Relaxed structures from a DFT study of the reaction O-H* + Ti(OiPr)4 → O-Ti(OiPr)3* + iPrOH (first ligand exchange) on hydroxylated monoclinic HfO2(001), with 7.6 bridging OH per nm²

They can include metastable forms and reference structures, such as a clean host or a free molecule. Learned potentials proposed many of the starting structures, and made any amorphous part.

A slab (C9H36Hf32O75Ti), relaxed in r2SCAN+rVV10 with the first 36 atoms held:
153
Lattice="10.179 0 0 0 10.3684 0 0 0 30" pbc="T T F"
H 3.292 1.962 6
H 8.381 1.962 6.001
H 3.289 7.146 6
H 8.379 7.145 6
O 3.831 1.323 6.473
O 8.92 1.323 6.473
O 3.829 6.508 6.472
O 8.919 6.507 6.472
H 0.565 0.193 6.641
H 5.654 0.192 6.641
H 0.564 5.377 6.64
H 5.653 5.374 6.643
O 4.339 3.886 6.775
O 9.429 3.885 6.775
O 4.34 9.069 6.774
O 9.429 9.069 6.774
O 1.188 0.791 7.1
O 6.277 0.791 7.099
O 1.187 5.975 7.099
O 6.276 5.973 7.1
Hf 2.993 4.966 7.691
Hf 8.083 4.966 7.691
Hf 2.994 10.15 7.691
Hf 8.083 10.15 7.691
Hf 5.069 2.405 7.925
Hf 10.159 2.406 7.925
Hf 5.069 7.59 7.924
Hf 10.158 7.59 7.924
O 1.733 3.438 8.218
O 6.823 3.437 8.218
O 1.733 8.621 8.218
O 6.823 8.621 8.218
O 3.591 1.225 9.029
O 8.681 1.225 9.029
O 3.591 6.409 9.028
O 8.681 6.409 9.028
O 4.034 3.886 9.308
O 9.124 3.887 9.308
O 4.032 9.072 9.315
O 9.126 9.072 9.316
O 0.814 1.644 9.841
O 5.902 1.646 9.835
O 0.814 6.83 9.832
O 5.904 6.831 9.834
Hf 2.465 2.771 10.202
Hf 7.553 2.769 10.197
Hf 2.457 7.963 10.206
Hf 7.553 7.956 10.202
Hf 9.788 5.403 10.649
Hf 4.699 0.218 10.655
Hf 9.8 0.213 10.666
Hf 4.698 5.401 10.651
O 1.296 4.259 10.94
O 6.386 4.257 10.938
O 6.398 9.456 10.934
O 1.305 9.446 10.963
O 3.131 1.326 11.602
O 8.222 1.327 11.603
O 3.125 6.517 11.597
O 8.22 6.511 11.591
O 3.619 3.837 11.868
O 8.708 3.841 11.866
O 3.626 9.031 11.889
O 8.717 9.022 11.887
O 5.455 0.894 12.534
O 0.364 6.086 12.524
O 5.439 6.076 12.525
O 0.358 0.893 12.558
Hf 2.054 4.944 12.811
Hf 7.139 4.952 12.809
Hf 7.14 10.123 12.814
Hf 2.078 10.141 12.861
Hf 4.276 2.386 13.271
Hf 9.364 2.405 13.256
Hf 4.271 7.582 13.265
Hf 9.396 7.579 13.274
O 0.847 3.504 13.612
O 5.949 3.508 13.628
O 5.987 8.63 13.565
O 0.885 8.684 13.631
O 2.717 1.296 14.184
O 7.787 1.274 14.18
O 7.82 6.449 14.156
O 2.704 6.465 14.169
O 3.161 3.95 14.418
O 8.252 3.94 14.431
O 3.208 9.143 14.489
O 8.279 9.115 14.464
O 4.984 1.794 15.244
O 5.012 6.883 15.227
O 10.034 1.783 15.27
O 10.107 6.933 15.264
Hf 1.667 2.737 15.522
Hf 6.747 2.757 15.514
Hf 1.707 7.949 15.55
Hf 6.717 7.942 15.501
Hf 8.857 0.211 15.752
Hf 3.736 5.38 15.775
Hf 8.84 5.408 15.773
Hf 3.817 0.23 15.95
O 5.651 9.542 16.186
O 0.472 4.387 16.344
O 5.58 4.388 16.335
O 0.467 9.584 16.3
O 2.223 1.218 16.675
O 7.417 1.206 16.74
H 1.103 5.021 16.749
O 2.382 6.431 16.712
O 7.523 6.514 16.717
H 1.102 10.264 16.654
H 6.201 5.006 16.77
O 2.941 3.788 16.965
O 8.006 3.815 16.98
O 2.908 8.98 17.037
O 7.997 9.094 17.089
H 3.557 3.168 17.363
H 8.636 3.208 17.377
H 3.449 8.374 17.553
H 8.475 8.402 17.559
O 4.714 0.785 17.93
Ti 6.383 10.154 17.95
H 9.669 1.29 18.091
H 5.141 6.13 18.404
H 3.052 1.695 18.649
H 5.084 3.257 18.733
O 5.861 8.62 18.773
C 4.021 1.385 19.049
C 9.649 1.174 19.179
H 7.225 7.163 19.183
O 7.336 0.489 19.337
H 9.967 0.157 19.42
H 7.924 2.44 19.381
C 5.242 6.424 19.451
H 0.208 1.874 19.577
C 4.794 2.592 19.551
C 6.269 7.535 19.579
H 3.248 9.865 19.741
C 8.266 1.461 19.751
H 4.266 6.761 19.811
H 5.545 5.543 20.02
C 3.776 0.363 20.142
H 5.701 2.278 20.067
H 4.176 3.163 20.249
H 4.719 0.03 20.581
H 3.166 0.811 20.929
C 6.454 7.987 21.019
H 7.131 8.841 21.063
C 8.303 1.49 21.272
H 5.495 8.282 21.45
H 8.948 2.296 21.628
H 6.867 7.175 21.621
H 8.686 0.542 21.657
H 7.301 1.643 21.677

A slab (C9H36Hf32O75Ti), relaxed in r2SCAN+rVV10 with the first 36 atoms held:
153
Lattice="10.179 0 0 0 10.3684 0 0 0 30" pbc="T T F"
H 3.292 1.962 6
H 8.381 1.962 6.001
H 3.289 7.146 6
H 8.379 7.145 6
O 3.831 1.323 6.473
O 8.92 1.324 6.473
O 3.829 6.508 6.472
O 8.919 6.507 6.472
H 0.565 0.193 6.641
H 5.654 0.192 6.641
H 0.564 5.377 6.64
H 5.653 5.374 6.643
O 4.339 3.886 6.775
O 9.429 3.885 6.775
O 4.34 9.07 6.774
O 9.429 9.07 6.774
O 1.188 0.791 7.1
O 6.277 0.791 7.099
O 1.187 5.975 7.099
O 6.276 5.973 7.1
Hf 2.993 4.966 7.691
Hf 8.083 4.966 7.691
Hf 2.994 10.15 7.691
Hf 8.083 10.15 7.691
Hf 5.069 2.406 7.925
Hf 10.158 2.406 7.924
Hf 5.069 7.59 7.924
Hf 10.158 7.59 7.924
O 1.733 3.438 8.218
O 6.823 3.437 8.218
O 1.733 8.621 8.218
O 6.823 8.621 8.218
O 3.591 1.225 9.029
O 8.681 1.225 9.029
O 3.592 6.409 9.028
O 8.681 6.409 9.028
O 4.035 3.887 9.308
O 9.123 3.886 9.309
O 4.038 9.072 9.315
O 9.121 9.072 9.316
O 0.812 1.646 9.836
O 5.905 1.642 9.84
O 0.814 6.831 9.835
O 5.904 6.83 9.832
Hf 2.463 2.769 10.197
Hf 7.554 2.772 10.203
Hf 2.464 7.955 10.202
Hf 7.546 7.962 10.207
Hf 4.699 5.403 10.649
Hf 4.711 0.213 10.666
Hf 9.788 0.218 10.654
Hf 9.787 5.402 10.652
O 1.296 4.258 10.937
O 6.385 4.258 10.942
O 1.308 9.456 10.933
O 6.393 9.443 10.967
O 3.133 1.327 11.601
O 8.22 1.327 11.603
O 3.132 6.511 11.59
O 8.215 6.518 11.599
O 3.619 3.841 11.865
O 8.708 3.839 11.869
O 3.628 9.022 11.886
O 8.715 9.032 11.891
O 0.365 0.894 12.533
O 0.35 6.076 12.526
O 5.456 6.089 12.525
O 5.45 0.895 12.556
Hf 7.144 4.945 12.814
Hf 2.049 4.952 12.807
Hf 2.05 10.122 12.812
Hf 7.168 10.142 12.863
Hf 4.275 2.405 13.254
Hf 9.366 2.386 13.27
Hf 4.308 7.58 13.274
Hf 9.359 7.581 13.266
O 0.861 3.505 13.623
O 5.935 3.507 13.617
O 0.896 8.63 13.564
O 5.97 8.692 13.642
O 2.7 1.275 14.175
O 7.806 1.296 14.188
O 2.734 6.449 14.153
O 7.79 6.466 14.172
O 3.162 3.941 14.427
O 8.251 3.95 14.42
O 3.188 9.116 14.458
O 8.297 9.144 14.493
O 10.075 1.79 15.239
O 10.1 6.881 15.226
O 4.947 1.779 15.271
O 5.015 6.935 15.27
Hf 6.756 2.738 15.525
Hf 1.657 2.754 15.512
Hf 1.634 7.93 15.493
Hf 6.794 7.952 15.558
Hf 3.767 0.208 15.749
Hf 3.756 5.399 15.772
Hf 8.825 5.38 15.778
Hf 8.904 0.234 15.951
O 0.559 9.528 16.19
O 0.492 4.39 16.328
O 5.568 4.389 16.348
O 5.55 9.586 16.326
O 2.317 1.193 16.725
O 7.315 1.22 16.683
H 1.121 5.022 16.734
H 6.198 5.027 16.749
O 7.469 6.433 16.715
O 2.42 6.488 16.709
H 6.188 10.268 16.671
O 2.921 3.802 16.973
O 8.037 3.788 16.968
O 8.001 8.987 17.044
O 2.894 9.069 17.069
H 3.534 3.196 17.398
H 8.656 3.168 17.364
H 8.575 8.389 17.534
H 3.369 8.4 17.572
O 9.823 0.819 17.923
Ti 1.279 10.135 17.94
H 4.053 1.182 18.395
H 0.281 6.021 18.54
H 8.171 1.721 18.681
H 0.007 3.282 18.788
O 0.657 8.653 18.781
C 9.143 1.394 19.062
H 2.563 6.791 19.2
H 9.004 6.799 19.207
O 2.385 0.382 19.271
C 3.658 0.958 19.407
C 10.031 6.5 19.425
H 4.705 9.433 19.489
C 9.938 2.577 19.585
H 2.888 2.965 19.644
H 8.379 9.856 19.724
C 0.713 7.693 19.811
H 0.692 2.235 20.035
C 8.903 0.35 20.137
H 5.616 0.426 20.143
C 2.153 7.287 20.083
C 4.62 10.353 20.071
C 3.555 2.274 20.162
H 10.01 5.761 20.228
H 4.539 2.74 20.251
H 9.357 3.108 20.342
H 2.752 8.166 20.323
H 9.847 0.018 20.575
H 0.293 8.159 20.715
H 8.292 0.783 20.932
H 2.201 6.592 20.924
H 4.272 10.102 21.076
H 3.162 2.097 21.166

A slab (C9H36Hf32O75Ti), relaxed in r2SCAN+rVV10 with the first 36 atoms held:
153
Lattice="10.179 0 0 0 10.3684 0 0 0 30" pbc="T T F"
H 3.292 1.962 6
H 8.381 1.962 6.001
H 3.289 7.146 6
H 8.379 7.145 6
O 3.831 1.323 6.473
O 8.92 1.323 6.473
O 3.829 6.508 6.472
O 8.919 6.507 6.472
H 0.565 0.193 6.641
H 5.654 0.192 6.641
H 0.564 5.377 6.64
H 5.653 5.374 6.643
O 4.339 3.886 6.775
O 9.429 3.885 6.775
O 4.34 9.069 6.774
O 9.429 9.069 6.774
O 1.188 0.791 7.1
O 6.277 0.791 7.099
O 1.187 5.975 7.099
O 6.276 5.973 7.1
Hf 2.993 4.966 7.691
Hf 8.083 4.966 7.691
Hf 2.994 10.15 7.691
Hf 8.083 10.15 7.691
Hf 5.069 2.405 7.925
Hf 10.159 2.406 7.925
Hf 5.069 7.59 7.924
Hf 10.158 7.59 7.924
O 1.733 3.438 8.218
O 6.823 3.437 8.218
O 1.733 8.621 8.218
O 6.823 8.621 8.218
O 3.591 1.225 9.029
O 8.681 1.225 9.029
O 3.591 6.409 9.028
O 8.681 6.409 9.028
O 4.034 3.887 9.307
O 9.125 3.887 9.307
O 4.038 9.072 9.311
O 9.12 9.071 9.319
O 0.81 1.646 9.84
O 5.907 1.643 9.836
O 0.814 6.831 9.835
O 5.902 6.832 9.833
Hf 2.463 2.77 10.197
Hf 7.556 2.772 10.202
Hf 2.465 7.956 10.2
Hf 7.546 7.961 10.208
Hf 4.713 0.213 10.658
Hf 9.787 0.216 10.66
Hf 4.696 5.403 10.65
Hf 9.788 5.402 10.651
O 1.299 4.266 10.933
O 6.388 4.265 10.932
O 1.301 9.448 10.934
O 6.397 9.446 10.963
O 3.137 1.325 11.591
O 8.213 1.325 11.617
O 3.126 6.511 11.596
O 8.216 6.514 11.598
O 3.616 3.839 11.864
O 8.71 3.83 11.861
O 3.629 9.02 11.871
O 8.713 9.026 11.901
O 0.357 0.888 12.536
O 5.457 0.9 12.542
O 0.347 6.077 12.537
O 5.455 6.095 12.521
Hf 2.044 4.943 12.809
Hf 7.156 4.965 12.793
Hf 2.053 10.121 12.81
Hf 7.163 10.14 12.861
Hf 4.272 2.392 13.251
Hf 9.366 2.38 13.277
Hf 4.294 7.583 13.267
Hf 9.376 7.587 13.29
O 0.857 3.485 13.597
O 5.933 3.53 13.597
O 0.884 8.654 13.596
O 5.97 8.684 13.628
O 2.702 1.274 14.147
O 7.785 1.287 14.23
O 2.715 6.457 14.161
O 7.791 6.47 14.18
O 3.161 3.94 14.426
O 8.262 3.964 14.398
O 3.18 9.125 14.428
O 8.297 9.157 14.505
O 4.981 1.772 15.241
O 10.071 1.759 15.257
O 4.991 6.942 15.267
O 10.088 6.925 15.271
Hf 1.665 2.753 15.522
Hf 6.736 2.816 15.465
Hf 1.685 7.918 15.517
Hf 6.772 7.939 15.536
Hf 3.737 0.219 15.768
Hf 3.734 5.391 15.778
Hf 8.818 5.377 15.798
Hf 8.869 0.233 15.947
O 0.488 4.399 16.291
O 5.543 4.412 16.331
O 0.509 9.537 16.254
O 5.549 9.577 16.31
O 2.379 1.282 16.676
H 1.105 5.03 16.719
H 6.182 5.032 16.744
O 2.389 6.46 16.721
O 7.469 6.464 16.728
O 7.384 1.371 16.777
H 1.082 10.147 16.76
H 6.146 10.165 16.806
O 7.986 3.788 16.911
O 2.91 3.834 16.992
O 2.918 9.026 16.994
O 7.927 9.02 17.033
H 3.483 3.184 17.409
H 3.498 8.37 17.391
H 8.396 8.375 17.567
H 4.98 1.766 17.875
O 9.509 0.953 18.02
Ti 8.354 2.505 18.233
H 9.886 6.028 18.295
H 1.882 0.085 18.804
H 10.15 8.777 18.801
H 4.123 0.581 18.896
C 4.816 1.426 18.902
H 6.572 0.203 18.953
H 1.212 4.171 18.957
H 1.559 1.779 19.177
O 9.475 3.516 19.206
C 10.004 0.5 19.308
C 1.31 0.753 19.449
O 7.04 2.147 19.435
C 10.089 5.831 19.352
C 6.149 1.046 19.519
H 4.351 2.245 19.459
H 8.582 9.244 19.519
C 9.66 9.41 19.546
C 0.333 4.388 19.582
H 0.706 6.512 19.658
H 9.178 6.055 19.913
H 9.48 1.099 20.066
H 1.608 0.578 20.486
H 10.027 9.113 20.53
C 6.013 0.64 20.976
C 0.679 4.143 21.044
H 5.335 10.158 21.076
H 0.944 3.098 21.202
H 1.523 4.766 21.347
H 6.984 0.359 21.386
H 5.621 1.474 21.562
H 10 4.382 21.676
